Relaxed surfaces of LiPt (P-6m2)

Miller indices refer to the conventional cell with roughly a = 2.7 Å, c = 4.2 Å. A slab's termination, or an adsorbate's site, needn't be the most stable one. Unless it was free, the lattice is the bulk crystal's, which may come from another functional.

A (0001) slab (8 Li and 8 Pt atoms), relaxed in PBEsol:
16
Lattice="2.7211 0 0 0 4.7132 0 0 0 31.0082" pbc="T T F"
Li 0 4.681 7.29
Pt 0 1.603 9.207
Pt 1.361 3.917 9.227
Li 0 0.025 11.279
Li 1.361 2.335 11.298
Pt 0 1.575 13.412
Pt 1.361 3.931 13.402
Li 0 0.001 15.501
Li 1.361 2.358 15.507
Pt 0 1.574 17.606
Pt 1.361 3.931 17.596
Li 1.361 2.382 19.729
Li 0 4.691 19.71
Pt 0 1.561 21.782
Pt 1.361 3.959 21.801
Li 1.361 2.324 23.718

A (10-11) slab (8 Li and 8 Pt atoms), relaxed in PBEsol with the first 6 atoms held:
16
Lattice="2.7211 0 0 1.3606 4.8134 0 0 0 28.9463" pbc="T T F"
Li 2.721 1.352 11.562
Pt 1.361 2.797 13.274
Li 1.361 0.198 13.617
Pt 2.721 1.644 15.329
Li 1.361 3.858 15.672
Pt 1.361 0.49 17.384
Li 2.721 3.728 7.101
Pt 1.361 1.461 7.233
Pt 2.721 0.276 9.204
Li 1.361 2.552 9.42
Pt 2.721 3.942 11.235
Li 2.721 2.693 17.755
Pt 1.361 4.16 19.433
Li 1.361 1.506 19.843
Pt 2.721 2.99 21.407
Li 2.721 0.377 22.063

A (20-21) slab (14 Li and 14 Pt atoms), relaxed in PBEsol with the first 12 atoms held:
28
Lattice="2.7211 0 0 1.3606 8.7186 0 0 0 29.1567" pbc="T T F"
Li 1.361 7.445 11.648
Pt 2.721 5.212 11.837
Li 2.721 2.767 12.782
Pt 1.361 0.534 12.971
Li 2.721 6.808 13.917
Pt 1.361 4.575 14.106
Li 1.361 2.13 15.051
Pt 1.361 8.616 15.24
Li 1.361 6.171 16.185
Pt 2.721 3.938 16.375
Li 2.721 1.493 17.32
Pt 2.721 7.979 17.509
Li 2.721 0.132 6.958
Pt 2.721 6.6 7.412
Li 2.721 4.025 7.806
Pt 1.361 1.814 8.492
Li 2.721 8.113 9.329
Pt 1.361 5.845 9.583
Li 1.361 3.453 10.391
Pt 2.721 1.185 10.724
Pt 1.361 3.413 18.604
Li 2.721 5.615 18.869
Pt 1.361 7.689 19.756
Li 1.361 1.197 20.043
Pt 2.721 3.392 20.873
Li 1.361 5.606 21.693
Pt 2.721 7.97 21.999
Li 2.721 1.438 22.527

A (10-10) slab (7 Li and 7 Pt atoms), relaxed in PBEsol with the first 6 atoms held:
14
Lattice="2.7211 0 0 0 4.1971 0 0 0 29.145" pbc="T T F"
Li 0 0 11.823
Pt 1.361 2.099 12.609
Li 1.361 0 14.18
Pt 0 2.099 14.965
Li 0 0 16.536
Pt 1.361 2.099 17.322
Li 0 0 6.893
Pt 1.361 2.099 7.932
Li 1.361 0 9.38
Pt 0 2.099 10.257
Li 1.361 0 19.309
Pt 0 2.099 19.588
Pt 1.361 2.099 21.823
Li 0 0 22.442

A (30-32) slab (15 Li and 15 Pt atoms), relaxed in PBEsol with the first 10 atoms held:
30
Lattice="2.7211 0 0 0 13.4444 0 0 0 24.5195" pbc="T T F"
Pt 0 0.864 10.788
Li 1.361 3.105 10.788
Pt 1.361 9.551 11.524
Li 0 11.792 11.524
Pt 0 4.795 12.26
Li 1.361 7.035 12.26
Pt 1.361 0.038 12.995
Li 0 2.278 12.995
Pt 0 8.725 13.731
Li 1.361 10.966 13.731
Li 0 0.146 6.965
Pt 1.361 11.311 7.235
Li 1.361 8.73 7.491
Pt 0 6.483 7.956
Li 0 3.923 8.18
Pt 1.361 1.689 8.631
Pt 0 10.376 9.341
Li 1.361 12.652 9.261
Li 0 7.889 9.954
Pt 1.361 5.589 10.075
Pt 1.361 3.976 14.444
Li 0 6.167 14.544
Pt 0 12.701 15.14
Li 1.361 1.434 15.36
Pt 1.361 7.873 15.849
Li 0 10.069 16.507
Pt 0 3.238 16.605
Li 1.361 5.471 16.96
Pt 1.361 12.216 17.333
Li 0 0.933 17.825

A (21-33) slab (15 Li and 15 Pt atoms), relaxed in PBEsol with the first 10 atoms held:
30
Lattice="5.002 0 0 -0.7402 7.1613 0 0 0 24.8641" pbc="T T F"
Pt 3.802 4.012 10.867
Li 1.301 3.236 10.992
Pt 3.062 6.52 11.618
Li 0.561 5.745 11.743
Pt 3.062 1.867 12.369
Li 0.561 1.092 12.495
Pt 2.322 4.376 13.121
Li -0.179 3.6 13.246
Pt 1.582 6.884 13.872
Li 4.083 6.109 13.997
Li 3.632 5.007 6.937
Pt 1.024 5.882 7.303
Li 3.625 0.503 7.638
Pt 1.045 1.161 7.999
Li 2.817 2.926 8.584
Pt 0.311 3.637 8.618
Li 2.085 5.402 9.439
Pt -0.48 6.158 9.407
Pt 4.522 1.531 10.144
Li 2.087 0.731 10.179
Pt 1.603 2.209 14.598
Li 4.061 1.455 14.78
Pt 0.845 4.761 15.325
Li 3.262 3.934 15.556
Pt 0.813 0.13 16.132
Li 2.558 6.516 16.342
Pt 0.127 2.626 16.767
Li 2.604 1.818 17.304
Pt 4.34 5.079 17.431
Li 1.75 4.481 18.016

A (10-12) slab (20 Li and 20 Pt atoms), relaxed in PBEsol with the first 18 atoms held:
40
Lattice="5.4423 0 0 0 6.311 0 0 0 29.8921" pbc="T T F"
Li 1.361 1.031 11.812
Li 4.082 1.031 11.812
Pt 1.361 3.6 12.334
Pt 4.082 3.6 12.334
Li 0 5.582 13.379
Li 2.721 5.582 13.379
Pt 0 1.84 13.901
Pt 2.721 1.84 13.901
Li 1.361 3.822 14.946
Li 4.082 3.822 14.946
Pt 1.361 0.08 15.468
Pt 4.082 0.08 15.468
Li 0 2.063 16.513
Li 2.721 2.063 16.513
Pt 0 4.631 17.036
Pt 2.721 4.631 17.036
Li 1.361 0.303 18.08
Li 4.082 0.303 18.08
Li 0 0.367 6.894
Pt 2.721 2.507 7.745
Pt 0 2.617 7.803
Li 1.412 4.607 8.546
Li 4.03 4.607 8.546
Pt 1.365 0.775 9.221
Pt 4.078 0.775 9.221
Li 0 2.806 10.239
Li 2.721 2.829 10.188
Pt 0 5.347 10.764
Pt 2.721 5.347 10.775
Pt 1.358 2.873 18.592
Pt 4.084 2.873 18.592
Li 2.721 4.806 19.613
Li 0 4.803 19.658
Pt 0 1.173 20.206
Pt 2.721 1.157 20.159
Li 1.371 3.104 21.333
Li 4.071 3.104 21.333
Pt 1.391 5.655 21.558
Pt 4.051 5.655 21.558
Li 0 0.663 23.081

A (30-32) slab (30 Li and 30 Pt atoms), relaxed in PBEsol with the first 24 atoms held:
60
Lattice="2.7211 0 0 0 26.8888 0 0 0 25.2551" pbc="T T F"
Pt 0 0.864 10.788
Li 1.361 3.105 10.788
Pt 0 14.308 10.788
Li 1.361 16.549 10.788
Pt 1.361 9.551 11.524
Li 0 11.792 11.524
Pt 1.361 22.996 11.524
Li 0 25.236 11.524
Pt 0 4.795 12.26
Li 1.361 7.035 12.26
Pt 0 18.239 12.26
Li 1.361 20.48 12.26
Pt 1.361 0.038 12.995
Li 0 2.278 12.995
Pt 1.361 13.482 12.995
Li 0 15.723 12.995
Pt 0 8.725 13.731
Li 1.361 10.966 13.731
Pt 0 22.17 13.731
Li 1.361 24.41 13.731
Pt 1.361 3.968 14.467
Li 0 6.209 14.467
Pt 1.361 17.413 14.467
Li 0 19.654 14.467
Li 0 0.174 6.964
Pt 1.361 24.774 7.233
Li 1.361 22.191 7.498
Li 1.361 8.835 7.703
Pt 0 6.542 7.973
Pt 0 19.95 7.965
Li 0 3.95 8.182
Li 0 17.405 8.275
Pt 1.361 1.707 8.636
Pt 1.361 15.182 8.683
Li 1.361 12.609 8.892
Pt 0 23.833 9.339
Li 1.361 26.11 9.26
Pt 0 10.377 9.371
Li 0 7.885 9.998
Li 0 21.351 9.958
Pt 1.361 5.594 10.073
Pt 1.361 19.057 10.086
Pt 0 12.695 15.139
Pt 0 26.115 15.178
Li 1.361 1.419 15.296
Li 1.361 14.872 15.346
Pt 1.361 7.844 15.84
Pt 1.361 21.4 15.88
Li 0 23.574 16.129
Li 0 10.032 16.49
Pt 0 3.142 16.603
Pt 0 16.648 16.607
Li 1.361 5.419 16.881
Pt 1.361 12.171 17.322
Li 1.361 18.823 17.304
Pt 1.361 25.409 17.346
Li 0 0.739 17.728
Li 0 14.34 17.796
Pt 0 20.991 18.092
Li 1.361 23.147 18.617

A (21-32) slab (15 Li and 15 Pt atoms), relaxed in PBEsol with the first 12 atoms held:
30
Lattice="5.002 0 0 -2.0413 6.5625 0 0 0 26.2453" pbc="T T F"
Li -0.561 4.766 10.936
Pt 1.2 2.844 11.21
Li 3.701 2.279 11.756
Pt 0.46 0.357 12.029
Li 0.919 6.355 12.576
Pt 2.68 4.432 12.849
Li 0.179 3.868 13.396
Pt 1.94 1.946 13.669
Li 4.441 1.381 14.216
Pt -0.841 6.021 14.489
Li 1.66 5.457 15.036
Pt 3.42 3.534 15.309
Li 1.525 1.745 7.242
Pt 4.041 2.034 7.3
Li -1.353 5.434 7.74
Pt 1.215 6.201 8.059
Pt 0.46 3.776 8.762
Li 2.935 3.221 9.185
Pt -0.275 1.246 9.635
Li 2.154 0.671 9.985
Pt 1.943 5.307 10.432
Li 0.948 2.938 15.971
Pt 2.657 1.036 16.096
Li 0.205 0.392 16.767
Pt -0.103 5.076 16.929
Pt 4.119 2.616 17.725
Li 2.356 4.473 17.742
Pt 3.389 0.17 18.437
Li 1.385 1.691 18.742
Li -0.202 4.661 19.393

A (11-22) slab (28 Li and 28 Pt atoms), relaxed in PBEsol:
56
Lattice="5.002 0 0 0 9.4263 0 0 0 30.2028" pbc="T T F"
Li 0.108 0.119 6.857
Pt 2.515 0.826 7.344
Li 4.352 2.569 7.936
Li 4.264 7.025 7.94
Pt 1.777 3.146 8.387
Pt 1.73 7.899 8.355
Li 3.538 4.755 9.26
Li 3.586 9.402 9.34
Pt 1.017 5.508 9.377
Pt 0.978 0.802 9.479
Li 2.843 2.324 10.444
Li 2.791 7.047 10.481
Pt 0.251 3.151 10.567
Pt 0.24 7.836 10.559
Li 2.061 4.682 11.595
Pt 4.525 0.772 11.712
Pt 4.53 5.485 11.676
Li 2.048 9.389 11.654
Li 1.32 2.332 12.787
Pt 3.794 3.128 12.828
Li 1.305 7.036 12.797
Pt 3.792 7.831 12.83
Li 0.57 4.684 13.942
Pt 3.066 0.764 13.961
Pt 3.061 5.474 13.955
Li 0.57 9.399 13.96
Li 4.823 2.33 15.101
Pt 2.322 3.12 15.101
Li 4.823 7.037 15.101
Pt 2.322 7.827 15.101
Pt 1.578 0.764 16.242
Pt 1.582 5.474 16.247
Li 4.074 9.399 16.243
Li 4.074 4.684 16.26
Li 3.324 2.332 17.416
Pt 0.85 3.128 17.375
Li 3.338 7.036 17.406
Pt 0.851 7.831 17.373
Pt 0.119 0.772 18.491
Pt 0.114 5.485 18.527
Li 2.596 9.389 18.549
Li 2.583 4.682 18.608
Pt 4.393 3.151 19.635
Pt 4.403 7.836 19.643
Li 1.853 7.047 19.722
Li 1.8 2.324 19.759
Pt 3.666 0.802 20.724
Pt 3.627 5.508 20.826
Li 1.106 4.755 20.943
Li 1.057 9.402 20.863
Pt 2.866 3.146 21.816
Pt 2.913 7.899 21.848
Li 0.291 2.569 22.266
Li 0.379 7.025 22.262
Pt 2.129 0.826 22.859
Li 4.535 0.119 23.346

A (21-31) slab (15 Li and 15 Pt atoms), relaxed in PBEsol with the first 10 atoms held:
30
Lattice="5.002 0 0 1.3011 6.1755 0 0 0 26.5634" pbc="T T F"
Pt 3.802 4.077 11.466
Li 3.522 0.312 11.612
Pt 1.021 0.012 12.338
Li 2.041 2.422 12.483
Pt 4.542 2.123 13.209
Li 5.563 4.533 13.354
Pt 3.062 4.233 14.08
Li 2.781 0.468 14.226
Pt 0.28 0.168 14.952
Li 1.301 2.578 15.097
Li 3.665 2.153 6.955
Pt 3.729 5.961 7.303
Li 1.733 4.359 7.491
Pt 1.034 1.863 8.085
Pt 4.514 3.915 8.825
Li 4.301 0.187 8.867
Li 2.797 2.305 9.741
Pt 3.063 6.039 9.783
Pt 5.256 1.991 10.635
Li 1.32 4.362 10.587
Pt 3.811 2.264 15.785
Li 4.804 4.725 16.05
Pt 2.333 4.41 16.634
Li 2 0.611 17.055
Pt 4.524 0.387 17.579
Li 5.525 2.844 17.749
Pt 3.068 2.488 18.356
Pt 1.709 4.613 19.131
Li 4.193 5.006 19.146
Li 0.757 1.223 19.721

A (30-31) slab (15 Li and 15 Pt atoms), relaxed in PBEsol with the first 12 atoms held:
30
Lattice="2.7211 0 0 1.3606 12.8098 0 0 0 25.4157" pbc="T T F"
Pt 2.721 1.485 10.585
Li 1.361 7.817 10.971
Pt 2.721 5.61 11.357
Li 1.361 11.943 11.743
Pt 2.721 9.736 12.129
Li 2.721 3.258 12.515
Pt 1.361 1.051 12.901
Li 2.721 7.384 13.287
Pt 1.361 5.177 13.673
Li 2.721 11.509 14.059
Pt 1.361 9.302 14.445
Li 1.361 2.825 14.831
Li 2.721 0.114 6.961
Pt 2.721 10.717 7.604
Li 2.721 4.192 7.659
Pt 1.361 1.957 8.31
Li 2.721 8.186 8.275
Pt 1.361 6.022 9.075
Li 2.721 12.395 9.369
Pt 1.361 10.144 9.834
Li 1.361 3.712 10.116
Pt 2.721 0.667 15.145
Pt 2.721 4.848 15.909
Li 1.361 7.024 15.965
Pt 2.721 9.109 16.691
Li 1.361 11.279 17.185
Pt 1.361 0.684 17.381
Li 2.721 2.881 17.856
Pt 1.361 5.156 18.144
Li 2.721 7.335 18.497

A (21-32) slab (30 Li and 30 Pt atoms), relaxed in PBEsol with the first 24 atoms held:
60
Lattice="6.8727 0 0 2.9714 9.5525 0 0 0 26.5186" pbc="T T F"
Li 1.486 2.451 11.21
Li 2.971 7.227 11.21
Pt 5.999 1.341 11.483
Pt 7.485 6.117 11.483
Li 6.204 3.896 12.029
Li 7.689 8.672 12.029
Pt 3.845 2.786 12.303
Pt 5.33 7.562 12.303
Li 2.563 0.565 12.849
Li 4.049 5.342 12.849
Pt 1.69 4.231 13.123
Pt 3.176 9.008 13.123
Li 7.281 2.011 13.669
Li 8.767 6.787 13.669
Pt 4.922 0.901 13.943
Pt 6.408 5.677 13.943
Li 5.126 3.456 14.489
Li 6.612 8.232 14.489
Pt 2.767 2.346 14.762
Pt 4.253 7.122 14.762
Li 1.486 0.125 15.309
Li 2.971 4.902 15.309
Pt 7.485 3.791 15.582
Pt 8.971 8.568 15.582
Li 6.949 0.52 6.842
Li 6.402 6.173 7.478
Pt 5.897 3.635 7.563
Pt 7.45 8.542 7.569
Li 4.523 1.571 7.711
Li 2.091 3.136 7.841
Pt 2.311 0.327 8.291
Pt 3.812 5.068 8.317
Li 4.013 7.663 8.359
Pt 7.086 1.765 9.039
Pt 8.596 6.562 9.027
Li 7.303 4.379 9.485
Li 8.818 9.136 9.487
Pt 4.913 3.225 9.91
Pt 6.4 7.994 9.882
Li 3.614 1.07 10.286
Li 5.131 5.831 10.273
Pt 2.741 4.675 10.698
Pt 4.232 9.445 10.699
Li 6.165 1.545 16.233
Li 7.665 6.286 16.307
Pt 3.838 0.489 16.363
Pt 5.319 5.266 16.355
Li 5.445 7.813 17.015
Li 3.946 3.022 17.057
Pt 1.631 1.916 17.22
Pt 3.137 6.717 17.217
Pt 6.378 3.398 17.944
Pt 7.904 8.189 17.996
Li 3.322 9.325 18.032
Li 1.845 4.415 18.224
Pt 2.816 0.035 18.695
Pt 4.333 4.876 18.712
Li 4.883 1.486 19.032
Li 6.241 6.494 19.108
Li 2.755 6.951 19.682

A (21-30) slab (15 Li and 15 Pt atoms), relaxed in PBEsol with the first 10 atoms held:
30
Lattice="4.1971 0 0 0 7.1995 0 0 0 26.9868" pbc="T T F"
Li 0 5.657 11.564
Pt 2.099 4.114 11.86
Li 0 1.028 12.454
Pt 2.099 6.685 12.751
Li 0 3.6 13.345
Pt 2.099 2.057 13.642
Li 0 6.171 14.236
Pt 2.099 4.628 14.533
Li 0 1.543 15.126
Pt 2.099 0 15.423
Li 0 7.136 6.86
Li 0 2.79 7.599
Pt 2.099 5.738 7.578
Pt 2.099 1.072 8.343
Li 0 5.156 8.82
Pt 2.099 3.582 9.16
Li 0 0.563 9.649
Pt 2.099 6.185 10.133
Li 0 3.079 10.564
Pt 2.099 1.567 10.997
Li 0 4.134 16.157
Pt 2.099 2.56 16.253
Pt 2.099 5.17 17.126
Li 0 6.615 17.22
Li 0 2.139 17.944
Pt 2.099 0.616 18.099
Pt 2.099 3.17 18.84
Pt 2.099 5.688 19.626
Li 0 0.185 19.92
Li 0 4.243 19.992

A (11-22) slab (14 Li and 14 Pt atoms), relaxed in PBEsol:
28
Lattice="4.7132 0 0 0 5.002 0 0 0 29.0611" pbc="T T F"
Li 4.633 0.104 6.791
Pt 3.901 2.515 7.299
Li 2.284 4.306 8.062
Pt 1.554 1.763 8.29
Li 0.009 3.563 9.345
Pt 3.926 0.979 9.434
Li 2.387 2.81 10.462
Pt 1.582 0.268 10.553
Li 0.03 2.051 11.649
Pt 3.943 4.529 11.693
Li 2.385 1.315 12.8
Pt 1.592 3.801 12.821
Li 0.029 0.565 13.959
Pt 3.951 3.066 13.958
Pt 1.595 2.317 15.103
Li 2.385 4.819 15.102
Pt 3.949 1.583 16.24
Li 0.029 4.069 16.261
Pt 1.587 0.855 17.369
Li 2.386 3.333 17.412
Pt 3.938 0.114 18.508
Li 0.031 2.574 18.6
Pt 1.57 4.404 19.627
Li 2.366 1.821 19.716
Pt 3.911 3.621 20.771
Li 4.64 1.078 20.999
Pt 1.545 2.869 21.762
Li 2.277 0.278 22.27

A (20-23) slab (30 Li and 30 Pt atoms), relaxed in PBEsol with the first 24 atoms held:
60
Lattice="5.4423 0 0 1.3606 10.9746 0 0 0 27.7385" pbc="T T F"
Li 1.361 1.692 11.616
Li 4.082 1.692 11.616
Pt 1.361 4.309 11.766
Pt 4.082 4.309 11.766
Li 2.721 6.42 12.517
Li 5.442 6.42 12.517
Pt 2.721 9.038 12.668
Pt 5.442 9.038 12.668
Li 2.721 0.174 13.419
Li 5.442 0.174 13.419
Pt 2.721 2.791 13.569
Pt 5.442 2.791 13.569
Li 1.361 4.902 14.32
Li 4.082 4.902 14.32
Pt 1.361 7.519 14.47
Pt 4.082 7.519 14.47
Li 2.721 9.631 15.221
Li 5.442 9.631 15.221
Pt 1.361 1.273 15.371
Pt 4.082 1.273 15.371
Li 2.721 3.384 16.122
Li 5.442 3.384 16.122
Pt 2.721 6.001 16.273
Pt 5.442 6.001 16.273
Li 4.084 0.702 6.474
Pt 2.697 2.597 7.401
Pt 5.467 2.599 7.4
Li 4.082 4.815 7.711
Li 1.359 4.876 7.655
Pt 4.081 7.34 8.271
Pt 1.363 7.351 8.278
Li 2.722 9.574 8.575
Li 5.44 9.487 8.784
Pt 1.36 1.09 9.128
Pt 4.083 1.061 9.101
Li 2.72 3.264 9.752
Li 5.444 3.268 9.75
Pt 2.721 5.808 9.978
Pt 5.443 5.811 9.983
Li 1.374 7.975 10.661
Li 4.066 7.975 10.655
Pt 1.365 10.538 10.868
Pt 4.078 10.537 10.869
Li 1.36 8.069 17.038
Li 4.081 8.063 17.044
Pt 1.36 10.713 17.14
Pt 4.083 10.714 17.137
Li 1.361 1.775 17.906
Li 4.082 1.784 17.944
Pt 1.361 4.533 18.073
Pt 4.081 4.551 18.119
Pt 2.721 9.221 18.873
Pt 5.442 9.22 18.874
Li 2.711 6.62 18.99
Li 5.451 6.619 18.991
Pt 2.69 2.897 19.682
Pt 5.473 2.898 19.682
Li 2.721 0.279 19.9
Li 5.442 0.279 19.899
Li 4.08 4.339 21.084
